Relaxed point defects in CaZn4O5 (Cmc21)

Each is one defect in a periodic cell, named by the atoms that it adds and removes. Nearby atoms may have rearranged, and its site needn't be the most stable one. Unless it was free, the lattice is the bulk crystal's, which may come from another functional.

One O vacancy (Ca8O39Zn32, charge +2), relaxed in r2SCAN:
79
Lattice="-8.4696 -2.8702 5.2204 8.4696 2.8702 5.2204 -8.4696 8.6106 0" pbc="T T T"
O -5.099 4.83 1.937
O -1.949 4.843 1.938
O -3.414 7.671 1.931
O -6.518 7.751 1.947
O -3.383 1.977 1.985
O -10.375 7.721 1.969
O -0.033 1.734 2.207
O -8.466 4.547 2.216
Ca -0.024 3.963 2.545
Zn -11.9 6.666 2.52
Ca -8.466 6.748 2.507
Zn -1.843 0.948 2.621
Zn -4.989 1.015 2.568
Zn -6.648 3.823 2.598
Zn -3.499 3.862 2.589
Zn -5.002 6.676 2.585
Zn -1.816 6.662 2.577
Zn 1.527 0.796 2.717
O -11.823 6.606 4.547
O -1.944 6.628 4.531
O 1.948 6.576 4.518
O -6.519 -1.988 4.6
O -5.066 0.91 4.595
O -1.924 0.884 4.58
O 1.938 0.922 4.564
O -10.398 3.74 4.554
O -6.538 3.742 4.56
O -13.562 3.752 4.564
O -3.395 3.784 4.564
O 3.393 3.766 4.59
O -5.099 6.639 4.556
O -3.398 9.493 4.612
Zn -4.935 -0.972 4.767
O -8.463 6.907 4.839
O -8.47 1.144 4.874
O -0.009 4.001 4.865
O 0.005 9.76 4.857
Ca -8.491 -1.092 5.099
Ca -8.472 4.643 5.148
Ca 0.01 7.491 5.114
Zn -10.293 1.9 5.204
Zn -6.667 1.906 5.193
Zn -3.458 1.926 5.178
Zn 3.493 1.903 5.232
Zn -11.953 4.725 5.162
Zn -15.112 4.757 5.198
Zn -4.999 4.759 5.187
Zn -1.824 4.785 5.191
Zn 1.783 4.771 5.233
Zn 5.018 4.785 5.247
Zn -10.278 7.643 5.179
Zn -6.645 7.641 5.207
Zn -3.495 7.573 5.217
Zn 3.47 7.609 5.18
Zn -1.8 10.519 5.237
Ca -0.022 1.79 5.252
O -1.929 4.877 7.144
O -6.559 1.994 7.161
O -3.356 2.011 7.164
O 3.41 1.971 7.234
O -5.097 4.835 7.168
O 1.93 4.847 7.177
O -10.468 7.732 7.156
O -3.393 7.678 7.178
O -6.516 7.754 7.16
O -8.5 4.634 7.472
O -0.009 1.713 7.556
Ca -8.449 6.88 7.748
Zn -1.845 0.958 7.845
Zn 1.813 0.961 7.819
Zn -6.695 3.883 7.79
Zn -3.46 3.926 7.802
Ca -0.015 3.998 7.785
Zn -4.998 6.702 7.806
Zn -1.811 6.7 7.816
Zn -11.649 6.5 7.942
Zn -4.966 1.439 7.99
O -1.97 0.855 9.79
O -3.39 3.756 9.773

One Ca vacancy (Ca7O40Zn32, charge -2), relaxed in r2SCAN:
79
Lattice="-8.4696 -2.8702 5.2204 8.4696 2.8702 5.2204 -8.4696 8.6106 0" pbc="T T T"
O 0.006 1.663 1.972
O -3.358 1.953 1.968
O -5.051 4.839 1.985
O -1.803 4.778 1.964
O -10.395 7.704 1.955
O -6.536 7.702 1.951
O -3.388 7.69 1.963
O -8.467 4.568 2.241
Ca -8.469 6.815 2.538
Zn -4.945 0.963 2.633
Zn -1.721 0.963 2.604
Zn 1.742 0.966 2.596
Zn -6.64 3.816 2.632
Zn -3.431 3.833 2.558
Zn -1.82 6.649 2.579
Zn -11.946 6.718 2.597
Zn -4.996 6.726 2.624
Ca -0.001 3.712 2.871
O -6.472 -2.025 4.542
O -1.909 0.926 4.52
O 1.903 0.925 4.513
O 3.388 3.8 4.542
O -2.03 6.685 4.535
O 2.004 6.685 4.54
O -5.072 0.911 4.613
O -8.453 1.216 4.567
O -10.417 3.743 4.598
O -6.528 3.746 4.595
O -13.53 3.79 4.568
O -3.41 3.797 4.552
O -11.811 6.668 4.576
O -5.142 6.665 4.6
O -3.417 9.546 4.577
Ca -8.457 -1.031 4.921
O -8.476 6.812 4.858
O 0.001 9.686 4.869
O -0.006 4.423 5.004
Ca -0.012 7.4 5.127
Zn -4.968 -0.983 5.199
Zn -10.189 1.866 5.185
Zn -6.707 1.865 5.185
Zn -3.407 1.903 5.179
Zn 3.391 1.915 5.176
Ca -8.472 4.603 5.181
Zn 5.008 4.739 5.213
Zn -15.132 4.772 5.212
Zn -11.943 4.806 5.195
Zn -5.001 4.789 5.202
Zn -1.912 4.856 5.227
Zn 1.9 4.853 5.232
Zn -3.557 7.69 5.209
Zn 3.53 7.677 5.216
Zn -10.213 7.754 5.187
Zn -6.75 7.764 5.189
Zn -1.815 10.51 5.217
O -5.094 -0.919 7.177
O -6.672 1.906 7.187
O -3.429 1.966 7.18
O 3.4 1.972 7.177
O -5.102 4.804 7.189
O -1.997 4.859 7.193
O 2.007 4.865 7.195
O -10.423 7.71 7.156
O -6.537 7.707 7.158
O -3.393 7.697 7.199
Ca 0.007 3.835 7.378
O -8.48 4.604 7.499
Zn -5.035 0.961 7.767
Zn -1.828 0.955 7.77
Zn 1.811 0.957 7.765
O -0.008 1.647 7.754
Zn -6.675 3.773 7.804
Zn -11.966 6.711 7.814
Zn -5.004 6.694 7.799
Ca -8.483 6.86 7.77
Zn -3.499 3.823 7.853
Zn -1.818 6.68 7.855
O -1.967 0.844 9.768
O -3.358 3.767 9.835

One Ca vacancy (Ca7O40Zn32, charge -1, atomic moments summing to 0.9 μB), relaxed in r2SCAN:
79
Lattice="-8.4696 -2.8702 5.2204 8.4696 2.8702 5.2204 -8.4696 8.6106 0" pbc="T T T"
O 0.006 1.662 2
O -3.353 1.952 1.974
O -5.054 4.844 1.983
O -1.813 4.785 1.956
O -10.408 7.713 1.966
O -6.534 7.713 1.961
O -3.391 7.699 1.965
O -8.468 4.55 2.238
Ca -8.473 6.792 2.501
Zn -4.949 0.965 2.627
Zn -1.727 0.967 2.59
Zn 1.741 0.968 2.586
Zn -6.639 3.815 2.629
Zn -3.435 3.842 2.55
Zn -11.953 6.712 2.602
Zn -4.993 6.724 2.616
Zn -1.821 6.654 2.573
Ca 0.002 3.76 2.851
O -6.473 -2.023 4.548
O -1.934 0.913 4.51
O 1.928 0.895 4.505
O -3.404 3.796 4.547
O 3.386 3.789 4.544
O -2.038 6.677 4.53
O 2.015 6.683 4.534
O -5.047 0.908 4.611
O -8.443 1.218 4.581
O -10.418 3.747 4.597
O -6.518 3.748 4.591
O -13.533 3.8 4.572
O -11.812 6.678 4.584
O -5.139 6.669 4.598
O -3.437 9.541 4.581
O -8.481 6.831 4.834
Ca -8.466 -1.029 4.917
O -0.007 9.681 4.896
O -0.005 4.417 5
Ca -0.008 7.376 5.121
Zn -4.976 -0.985 5.206
Zn -10.189 1.871 5.18
Zn -6.696 1.872 5.181
Zn -3.42 1.923 5.188
Zn 3.401 1.92 5.189
Ca -8.467 4.605 5.177
Zn 5.003 4.742 5.212
Zn -15.134 4.771 5.219
Zn -11.94 4.802 5.198
Zn -4.996 4.786 5.205
Zn -1.907 4.853 5.229
Zn 1.9 4.857 5.229
Zn -10.216 7.736 5.184
Zn -6.744 7.724 5.188
Zn -3.544 7.679 5.218
Zn 3.532 7.679 5.213
Zn -1.822 10.507 5.227
O -10.424 7.716 7.149
O -5.101 -0.92 7.188
O -6.652 1.913 7.177
O -3.422 1.966 7.176
O 3.394 1.969 7.177
O -5.097 4.81 7.187
O -1.999 4.857 7.189
O 2.014 4.864 7.19
O -6.54 7.709 7.151
O -3.396 7.699 7.203
Ca 0.007 3.848 7.392
O -8.481 4.604 7.499
O -0.008 1.648 7.746
Zn -5.029 0.969 7.77
Zn -1.826 0.956 7.779
Zn 1.808 0.953 7.774
Zn -6.673 3.781 7.8
Zn -11.961 6.715 7.812
Zn -5.007 6.694 7.803
Ca -8.484 6.856 7.793
Zn -3.498 3.827 7.856
Zn -1.819 6.674 7.856
O -1.977 0.836 9.772
O -3.356 3.765 9.836

One Zn vacancy (Ca8O40Zn31, charge -2), loosely relaxed in r2SCAN:
79
Lattice="-8.4696 -2.8702 5.2204 8.4696 2.8702 5.2204 -8.4696 8.6106 0" pbc="T T T"
O -10.388 7.722 1.832
O -3.439 1.991 1.936
O -5.087 4.828 1.963
O -1.919 4.814 1.969
O -6.642 7.649 1.962
O -3.405 7.673 1.959
O 0.02 1.699 2.107
O -8.485 4.667 2.282
Zn -1.833 0.947 2.527
Zn 1.801 0.934 2.526
Zn -4.997 0.99 2.612
Zn -3.493 3.834 2.62
Zn -6.674 3.869 2.613
Zn -11.92 6.746 2.561
Zn -5.031 6.719 2.557
Zn -1.832 6.679 2.605
Ca -0.028 3.862 2.652
Ca -8.587 6.921 2.862
O -1.879 1.128 4.416
O 1.938 0.857 4.5
O 3.342 3.766 4.549
O -11.93 6.562 4.466
O -4.965 6.62 4.537
O -6.511 -1.962 4.635
O -5.077 0.899 4.591
O -10.44 3.706 4.561
O -6.509 3.714 4.568
O -13.579 3.752 4.602
O -3.41 3.807 4.594
O -1.85 6.604 4.578
O 1.887 6.606 4.587
O -3.407 9.494 4.57
O 0.014 9.821 4.629
O -8.48 1.197 4.801
Ca -8.475 -1.067 5.049
O 0 3.898 4.979
O -8.169 6.698 5.031
Ca 0.011 7.662 5.149
Zn -1.785 10.532 5.061
Zn -4.866 -0.994 5.194
Zn -10.314 1.876 5.219
Zn -6.648 1.874 5.228
Zn -3.429 1.872 5.176
Zn 3.47 1.878 5.168
Ca -8.473 4.543 5.163
Zn -15.173 4.781 5.193
Zn -11.949 4.801 5.176
Zn -5.007 4.777 5.213
Zn -1.813 4.752 5.219
Zn 1.789 4.76 5.231
Zn 4.921 4.776 5.194
Zn -6.497 7.633 5.219
Zn -3.41 7.633 5.184
Zn 3.447 7.63 5.202
Ca -0.014 1.575 5.301
O 3.38 2.013 7.149
O -5.084 -0.925 7.178
O -6.599 1.951 7.201
O -3.437 1.999 7.176
O -5.132 4.853 7.201
O -1.96 4.873 7.181
O 1.927 4.892 7.19
O -3.374 7.697 7.155
O -6.442 7.813 7.188
Ca -8.473 6.85 7.439
O -10.404 7.763 7.394
O -8.491 4.541 7.466
O 0.005 1.738 7.609
Ca -0.013 3.977 7.708
Zn -5.01 0.946 7.781
Zn -1.877 0.972 7.849
Zn -6.688 3.812 7.836
Zn -3.516 3.866 7.798
Zn -11.913 6.707 7.761
Zn -1.821 6.723 7.827
Zn 1.878 0.987 7.91
Zn -4.97 6.74 7.85
O -1.982 0.955 9.827
O -3.43 3.779 9.782

One Zn vacancy (Ca8O40Zn31, charge -1, atomic moments summing to 0.9 μB), loosely relaxed in r2SCAN:
79
Lattice="-8.4696 -2.8702 5.2204 8.4696 2.8702 5.2204 -8.4696 8.6106 0" pbc="T T T"
O -3.42 1.984 1.947
O -10.393 7.724 1.862
O -5.085 4.83 1.958
O -1.92 4.824 1.966
O -6.628 7.656 1.951
O -3.404 7.686 1.958
O 0.004 1.691 2.129
O -8.48 4.668 2.282
Zn 1.797 0.931 2.536
Zn -1.83 0.95 2.548
Zn -5 0.996 2.607
Zn -3.492 3.844 2.608
Zn -6.67 3.864 2.609
Ca -0.023 3.884 2.643
Zn -11.922 6.75 2.564
Zn -5.027 6.714 2.561
Zn -1.825 6.685 2.603
Ca -8.558 6.911 2.848
O -1.917 1.065 4.449
O 1.951 0.855 4.506
O -11.98 6.556 4.475
O -4.958 6.622 4.541
O -6.504 -1.965 4.623
O -5.078 0.894 4.588
O -10.448 3.722 4.56
O -6.495 3.713 4.563
O -13.581 3.757 4.596
O -3.396 3.796 4.585
O 3.351 3.767 4.556
O -1.854 6.612 4.576
O 1.892 6.607 4.58
O -3.393 9.503 4.568
O 0.006 9.832 4.619
O -8.479 1.185 4.804
O -0.004 3.888 4.974
O -8.182 6.709 5.035
Ca -8.48 -1.075 5.05
Ca 0.016 7.657 5.147
Zn -1.775 10.529 5.103
Zn -4.905 -0.978 5.212
Zn -10.306 1.886 5.216
Zn -6.653 1.877 5.225
Zn -3.455 1.889 5.178
Zn 3.474 1.886 5.173
Ca -8.466 4.527 5.154
Zn -15.178 4.777 5.188
Zn -11.963 4.778 5.186
Zn -4.997 4.773 5.211
Zn -1.807 4.763 5.217
Zn 1.787 4.761 5.225
Zn 4.929 4.779 5.201
Zn -6.495 7.627 5.221
Zn -3.406 7.634 5.192
Zn 3.45 7.625 5.199
Ca 0 1.578 5.285
O -5.088 -0.923 7.185
O -6.589 1.956 7.196
O -3.432 1.994 7.174
O 3.393 2.007 7.158
O -5.123 4.851 7.198
O -1.962 4.877 7.177
O 1.931 4.887 7.184
O -3.371 7.717 7.167
O -6.439 7.807 7.189
O -10.445 7.774 7.332
Ca -8.464 6.855 7.44
O -8.488 4.557 7.461
O 0 1.725 7.595
Ca -0.015 3.983 7.707
Zn -5.012 0.956 7.791
Zn -1.88 0.978 7.849
Zn -6.686 3.816 7.831
Zn -3.51 3.865 7.804
Zn -11.934 6.702 7.785
Zn -4.966 6.73 7.839
Zn -1.814 6.721 7.824
Zn 1.871 0.985 7.893
O -1.99 0.931 9.811
O -3.421 3.777 9.786

One interstitial O atom (Ca8O41Zn32, charge -2), relaxed in r2SCAN:
81
Lattice="-8.4696 -2.8702 5.2204 8.4696 2.8702 5.2204 -8.4696 8.6106 0" pbc="T T T"
O -3.416 1.994 1.892
O -1.966 4.924 1.879
O -10.391 7.699 1.89
O -5.095 4.821 1.953
O -6.5 7.675 1.998
O -3.369 7.73 1.996
O -0.018 1.593 2.068
O -8.413 4.753 2.164
Ca -0.136 3.816 2.449
Zn -1.856 0.951 2.497
Zn 1.766 0.928 2.595
Zn -5.007 1.027 2.609
Zn -6.703 3.838 2.586
Zn -3.471 3.858 2.563
Zn -11.914 6.743 2.61
Zn -4.942 6.68 2.607
Ca -8.466 6.926 2.618
Zn -1.796 6.711 2.659
O -1.945 0.808 4.425
O -3.419 3.799 4.51
O 1.894 0.883 4.567
O -5.041 0.952 4.59
O -13.476 3.74 4.592
O -6.587 3.754 4.559
O -10.301 3.857 4.627
O -11.833 6.643 4.589
O -5.049 6.625 4.585
O -1.906 6.552 4.606
O 1.947 6.624 4.605
O -3.401 9.476 4.577
O -6.35 -2.044 4.652
O 3.311 3.747 4.651
O 0.047 4.001 4.699
O -8.488 1.057 4.84
O 0.03 9.886 4.824
Ca -8.413 -1.244 4.945
O -8.437 6.914 4.958
Zn -10.26 1.945 5.123
Zn 4.943 4.78 5.112
Ca 0.001 7.608 5.051
Zn -6.675 1.881 5.182
Zn 3.459 1.867 5.209
Zn -4.998 4.725 5.185
Zn -11.915 4.78 5.231
Zn 1.742 4.776 5.247
Zn -3.427 7.588 5.233
Zn 3.53 7.597 5.192
Zn -10.29 7.663 5.213
Zn -6.58 7.665 5.237
Zn -1.848 10.545 5.159
Zn -4.919 -0.89 5.252
Ca -0.083 1.754 5.312
Zn -3.339 1.954 5.334
Zn -1.781 4.635 5.338
Zn -15.041 4.741 5.259
Ca -8.41 4.698 5.355
O -1.681 2.721 6.482
O -5.142 -0.931 7.226
O -6.778 2.023 7.156
O 3.469 2.015 7.187
O -5.062 4.782 7.169
O 1.842 4.835 7.223
O -6.388 7.667 7.182
O -10.477 7.822 7.156
O -3.364 7.758 7.209
O -3.846 1.887 7.291
O -1.931 5.113 7.282
O -8.468 4.768 7.644
Zn -1.985 1.14 7.713
O 0.223 1.447 7.726
Zn -3.34 3.764 7.683
Ca -0.126 3.812 7.725
Ca -8.455 7.113 7.748
Zn -4.872 6.623 7.818
Zn -11.967 6.751 7.82
Zn -5.325 0.915 7.898
Zn 2.052 0.884 7.902
Zn -6.639 3.834 7.867
Zn -1.712 6.892 7.869
O -2 0.887 9.702
O -3.349 3.785 9.733

One interstitial O atom (Ca8O41Zn32, charge -1, atomic moments summing to 0.9 μB), loosely relaxed in r2SCAN:
81
Lattice="-8.4696 -2.8702 5.2204 8.4696 2.8702 5.2204 -8.4696 8.6106 0" pbc="T T T"
O -3.418 1.991 1.915
O -1.963 4.909 1.897
O -10.408 7.725 1.901
O -5.085 4.823 1.962
O -6.509 7.684 1.981
O -3.366 7.727 1.987
O -0.015 1.624 2.129
O -8.433 4.722 2.174
Ca -0.083 3.865 2.424
Zn -1.855 0.967 2.536
Zn 1.781 0.926 2.6
Zn -5.01 1.017 2.602
Zn -6.695 3.848 2.585
Zn -3.471 3.855 2.582
Zn -11.932 6.749 2.599
Zn -4.95 6.692 2.598
Ca -8.474 6.914 2.594
Zn -1.806 6.704 2.655
O -1.939 0.836 4.474
O -3.407 3.786 4.544
O -6.404 -2.033 4.621
O -5.048 0.929 4.586
O 1.906 0.876 4.571
O -13.49 3.747 4.589
O 3.326 3.746 4.64
O -10.326 3.823 4.6
O -6.577 3.751 4.558
O -1.918 6.545 4.607
O -11.837 6.643 4.578
O -5.057 6.623 4.58
O 1.95 6.63 4.604
O -3.398 9.476 4.572
O 0.04 4.035 4.696
O 0.012 9.863 4.833
O -8.477 1.063 4.891
O -8.448 6.899 4.934
Ca -8.438 -1.238 5.017
Zn -10.277 1.932 5.149
Zn 4.951 4.774 5.143
Ca -0.002 7.59 5.059
Zn -4.936 -0.925 5.237
Ca -0.045 1.787 5.233
Zn -6.654 1.889 5.191
Zn 3.468 1.863 5.208
Zn -15.063 4.741 5.243
Zn -5.001 4.735 5.186
Zn -11.92 4.779 5.222
Zn 1.765 4.784 5.24
Zn -3.442 7.594 5.223
Zn 3.524 7.607 5.202
Zn -10.288 7.66 5.211
Zn -6.599 7.65 5.224
Zn -1.853 10.544 5.166
Zn -3.39 1.927 5.285
Ca -8.428 4.68 5.312
Zn -1.777 4.665 5.312
O -1.629 2.809 6.492
O -5.128 -0.937 7.212
O -6.667 2.017 7.165
O 3.419 2.003 7.189
O -5.057 4.788 7.174
O 1.853 4.842 7.215
O -6.429 7.669 7.177
O -10.465 7.827 7.154
O -3.38 7.755 7.202
O -3.707 1.864 7.281
O -1.929 5.083 7.259
O -8.47 4.724 7.616
Zn -1.909 1.139 7.726
O 0.13 1.46 7.707
Zn -3.381 3.793 7.716
Ca -0.078 3.862 7.795
Zn -4.902 6.641 7.819
Zn -11.948 6.748 7.812
Ca -8.476 7.05 7.751
Zn -5.229 0.905 7.889
Zn 1.994 0.874 7.887
Zn -6.642 3.84 7.868
Zn -1.742 6.881 7.855
O -1.999 0.89 9.707
O -3.357 3.776 9.738

One interstitial Ca atom (Ca9O40Zn32, charge +2), loosely relaxed in r2SCAN:
81
Lattice="-8.4696 -2.8702 5.2204 8.4696 2.8702 5.2204 -8.4696 8.6106 0" pbc="T T T"
O -6.553 7.711 1.926
O -10.451 7.764 1.887
O -5.122 4.846 2.039
O -1.892 4.858 2.087
O 0.019 1.669 2.231
O -8.488 4.688 2.321
O -3.416 1.98 2.368
Ca 0.094 3.915 2.422
Zn -11.934 6.68 2.518
Ca -8.508 6.933 2.549
Zn -5.093 0.915 2.6
Zn -1.739 0.913 2.648
Zn 1.829 0.928 2.61
Zn -6.709 3.878 2.641
Zn -3.494 3.945 2.65
Zn -5.003 6.758 2.573
Zn -1.824 6.751 2.573
O -6.569 -2.077 4.492
O -10.429 3.645 4.534
O -11.764 6.568 4.502
O 1.952 6.585 4.511
O -5.07 6.703 4.549
O -1.873 6.755 4.531
O -1.865 0.855 4.59
O 1.964 0.92 4.555
O -13.557 3.736 4.569
O -6.603 3.79 4.608
O -3.428 9.529 4.558
O -5.101 0.854 4.69
O -3.39 3.902 4.708
O 0.052 3.996 4.722
Zn -3.404 1.938 4.827
O -0.026 9.78 4.826
O -8.464 6.963 4.861
Zn -4.965 -1.214 5.006
O -8.479 1.071 5.043
O 3.424 3.861 5.014
Ca -8.572 4.731 5.032
Zn -1.636 4.905 4.989
Zn -5.123 4.88 5.133
Zn -1.847 10.507 5.149
Ca -8.466 -1.218 5.155
Ca 0.037 1.787 5.18
Zn 3.484 1.932 5.221
Zn -6.739 1.962 5.151
Zn -15.134 4.723 5.197
Zn -11.936 4.712 5.168
Zn -10.293 7.639 5.242
Ca 0.046 7.579 5.22
Zn -6.641 7.69 5.198
Zn -3.466 7.666 5.187
Zn -10.326 1.878 5.323
Zn 3.489 7.682 5.299
Zn 1.702 4.744 5.406
Zn 5.16 4.67 5.659
Zn -4.917 0.78 6.773
Zn -3.309 3.969 6.884
O -5.086 -1.062 7.031
O -3.361 1.998 7.001
O -1.743 4.959 7.001
O -11.869 4.825 7.138
O 3.37 1.931 7.247
O -6.405 2.036 7.162
O -5.065 4.762 7.192
O -6.526 7.671 7.152
O -3.407 7.669 7.164
O -10.475 7.759 7.185
O -8.531 4.668 7.34
O 1.814 4.86 7.353
O -0.029 1.704 7.501
Zn -6.821 3.963 7.688
Ca -8.512 6.894 7.724
Zn 1.79 0.905 7.764
Zn -1.86 0.977 7.82
Zn -11.96 6.676 7.813
Zn -4.992 6.681 7.813
Zn -1.823 6.732 7.806
Ca -0.086 3.909 7.959
Ca -4.753 2.591 8.734
O -2 0.907 9.788
O -3.399 3.67 10.115

One interstitial Zn atom (Ca8O40Zn33, charge +2), relaxed in r2SCAN:
81
Lattice="-8.4696 -2.8702 5.2204 8.4696 2.8702 5.2204 -8.4696 8.6106 0" pbc="T T T"
O -6.542 7.691 1.913
O -3.393 7.662 1.917
O -10.446 7.77 1.905
O -3.411 1.973 2.034
O -5.082 4.822 1.997
O -1.95 4.826 1.96
O -0.004 1.686 2.303
O -8.444 4.645 2.305
Ca 0.039 3.952 2.442
Zn -11.953 6.709 2.53
Ca -8.505 6.9 2.511
Zn 1.799 0.885 2.622
Zn -5.002 0.96 2.637
Zn -3.482 3.845 2.646
Zn -5.001 6.724 2.587
Zn -1.84 6.682 2.578
Zn -1.832 0.952 2.652
Zn -6.65 3.844 2.653
O -6.545 -2.023 4.484
O -10.444 3.668 4.51
O 3.417 3.837 4.506
O -11.827 6.606 4.509
O 2.009 6.58 4.474
O -1.884 6.667 4.54
O -3.4 9.521 4.538
O -5.098 0.883 4.63
O -1.986 0.91 4.602
O 1.956 0.903 4.565
O -6.565 3.765 4.633
O -3.387 3.798 4.632
O -5.076 6.655 4.564
O 0.014 4.015 4.736
O -8.494 6.966 4.83
O -0.004 9.732 4.844
O -8.445 1.107 5.026
Ca -8.551 4.722 5.003
Zn -4.981 -1.057 5.078
Ca -0.012 1.775 5.103
Zn -1.757 4.803 5.106
Ca -8.434 -1.176 5.215
Zn -10.307 1.88 5.233
Zn -3.508 1.921 5.214
Zn 3.494 1.898 5.188
Zn -15.123 4.765 5.174
Zn -11.944 4.751 5.16
Zn -4.999 4.802 5.177
Ca 0.057 7.509 5.19
Zn -3.464 7.643 5.162
Zn -10.324 7.668 5.2
Zn -6.655 7.657 5.191
Zn -1.819 10.488 5.174
Zn -6.63 1.93 5.26
Zn 1.727 4.69 5.297
Zn 5.117 4.673 5.342
Zn 3.497 7.729 5.282
O -5.098 -1.097 7.073
O -1.728 4.927 7.086
O -3.39 7.698 7.144
O 3.377 1.992 7.159
O -5.047 4.818 7.202
O 1.929 4.87 7.207
O -6.552 7.705 7.15
O -10.483 7.783 7.158
O -3.475 2.033 7.262
O -6.398 2.053 7.273
O -8.556 4.658 7.336
O -0.019 1.733 7.429
Zn -4.935 0.671 7.589
Zn -6.811 4.027 7.595
Zn -3.27 4.039 7.621
Zn 1.803 0.952 7.75
Ca -8.529 6.9 7.732
Zn -1.825 1.002 7.808
Zn -11.922 6.636 7.783
Zn -4.998 6.746 7.791
Zn -1.802 6.762 7.782
Ca 0.057 3.923 7.917
Zn -5.004 2.763 8.741
O -3.45 3.716 9.717
O -1.899 0.87 9.764
O -5.083 6.638 9.764

O in place of one Ca atom (Ca7O41Zn32, charge -2), loosely relaxed in r2SCAN:
80
Lattice="-8.4696 -2.8702 5.2204 8.4696 2.8702 5.2204 -8.4696 8.6106 0" pbc="T T T"
O -1.818 4.8 1.947
O -6.504 7.734 1.894
O -3.398 7.672 1.945
O 0.011 1.681 2.015
O -3.342 1.981 1.977
O -5.071 4.841 1.982
O -10.296 7.702 1.969
O -8.453 4.555 2.195
Ca -8.39 6.784 2.525
Zn -4.925 0.978 2.633
Zn -1.724 0.963 2.614
Zn 1.743 0.969 2.595
Zn -6.652 3.796 2.624
Zn -3.441 3.86 2.554
Zn -11.824 6.703 2.613
Zn -5.003 6.727 2.616
Zn -1.824 6.662 2.577
Ca -0.057 3.736 2.912
O -6.505 -1.984 4.452
O -1.968 0.934 4.516
O 2.033 0.885 4.476
O -3.421 3.813 4.544
O 3.37 3.816 4.521
O -2.057 6.699 4.523
O 2.023 6.698 4.524
O -5.109 0.922 4.604
O -8.469 1.189 4.552
O -13.512 3.801 4.553
O -10.393 3.753 4.587
O -6.558 3.752 4.588
O -11.812 6.673 4.585
O -5.146 6.661 4.585
O -3.377 9.543 4.552
O -8.47 6.842 4.848
O 0.027 9.699 4.861
Ca -8.487 -1.031 4.992
O -0.024 4.551 4.996
Ca -0.016 7.385 5.079
Zn -4.976 -0.971 5.168
Zn -10.186 1.87 5.17
Zn -6.75 1.869 5.169
Zn -3.45 1.926 5.17
Zn 3.454 1.942 5.163
Ca -8.475 4.642 5.217
Zn -15.111 4.801 5.162
Zn -11.928 4.805 5.184
Zn -5.023 4.79 5.185
Zn 4.965 4.769 5.236
Zn -1.948 4.888 5.243
Zn 1.895 4.876 5.232
Zn -3.573 7.701 5.202
Zn 3.528 7.691 5.218
Zn -10.199 7.781 5.18
Zn -6.746 7.775 5.205
Zn -1.789 10.482 5.235
O 0.544 1.652 6.746
O -5.11 -0.914 7.142
O 3.595 2.007 7.146
O -10.46 7.663 7.14
O -6.764 1.925 7.173
O -3.57 1.972 7.162
O -5.105 4.785 7.169
O -2.009 4.846 7.2
O 2.018 4.852 7.189
O -6.484 7.651 7.162
O -3.358 7.693 7.192
Ca 0.007 3.813 7.338
O -8.493 4.647 7.525
Zn 2.08 0.911 7.709
Zn -5.162 0.958 7.749
Zn -6.691 3.789 7.797
Zn -12.01 6.671 7.795
Zn -4.946 6.652 7.788
Zn -1.777 6.668 7.844
Ca -8.478 6.918 7.778
Zn -2.158 0.831 7.851
O -0.398 1.652 7.933
Zn -3.51 3.815 7.856
O -2.021 0.83 9.828
O -3.363 3.779 9.833

O in place of one Ca atom (Ca7O41Zn32, charge -4), loosely relaxed in r2SCAN:
80
Lattice="-8.4696 -2.8702 5.2204 8.4696 2.8702 5.2204 -8.4696 8.6106 0" pbc="T T T"
Zn -4.825 4.849 0.025
O -3.343 1.948 1.916
O -10.348 7.618 1.888
O 0.009 1.613 1.982
O -1.774 4.724 2.007
O -5.082 4.819 1.992
O -3.363 7.637 2.01
O -6.494 7.703 1.968
O -8.454 4.572 2.274
Zn -1.715 0.912 2.546
Ca -8.427 6.789 2.499
Zn 1.77 0.975 2.584
Zn -3.439 3.805 2.571
Zn -1.774 6.587 2.63
Zn -11.889 6.72 2.647
Zn -6.669 3.708 2.653
Zn -4.985 6.681 2.66
Zn -4.878 0.972 2.757
Ca -0.045 3.59 3.2
O -2.455 0.471 4.235
O 1.899 0.995 4.521
O -8.461 1.207 4.535
O 3.455 3.809 4.491
O -3.635 3.854 4.5
O 2.144 6.84 4.497
O -6.427 -2.023 4.581
O -10.421 3.689 4.611
O -6.634 3.748 4.615
O -13.519 3.804 4.567
O -11.834 6.535 4.615
O -2.072 6.648 4.559
O -5.185 6.713 4.624
O -3.415 9.533 4.569
O -5.158 0.922 4.681
O -8.458 6.833 4.834
Ca -8.401 -0.978 4.911
O 0.212 5.032 4.94
O 0.046 9.667 4.883
O -1.178 2.886 5.071
Ca 0.022 7.291 5.133
Zn -4.894 -0.928 5.177
Zn -10.132 1.82 5.229
Zn -6.762 1.849 5.226
Zn 3.427 1.951 5.188
Zn -2.972 2.055 5.175
Ca -8.525 4.621 5.188
Zn -11.934 4.726 5.25
Zn -1.932 4.747 5.162
Zn 5.07 4.738 5.179
Zn -15.109 4.776 5.226
Zn -5.121 4.813 5.21
Zn 2.112 5.016 5.22
Zn -10.234 7.638 5.201
Zn -3.548 7.678 5.241
Zn -6.764 7.828 5.201
Zn -1.778 10.469 5.178
Ca -0.006 3.652 6.944
O -5.055 -0.942 7.18
O -6.72 1.861 7.243
O -3.377 1.944 7.185
O 3.461 1.968 7.187
O -5.105 4.791 7.189
O -1.963 4.846 7.167
O 2.055 4.79 7.175
O -10.376 7.666 7.172
O -6.503 7.699 7.162
O -3.367 7.683 7.223
O -8.481 4.617 7.49
Zn -5.025 0.974 7.681
Zn -1.782 0.94 7.771
Zn 1.898 0.948 7.814
O 0.058 1.552 7.777
Zn -6.69 3.726 7.821
Zn -3.462 3.821 7.821
Zn -11.948 6.676 7.809
Zn -4.971 6.668 7.803
Ca -8.426 6.847 7.823
Zn -1.777 6.625 7.857
O -1.901 0.821 9.769
O -3.306 3.762 9.816
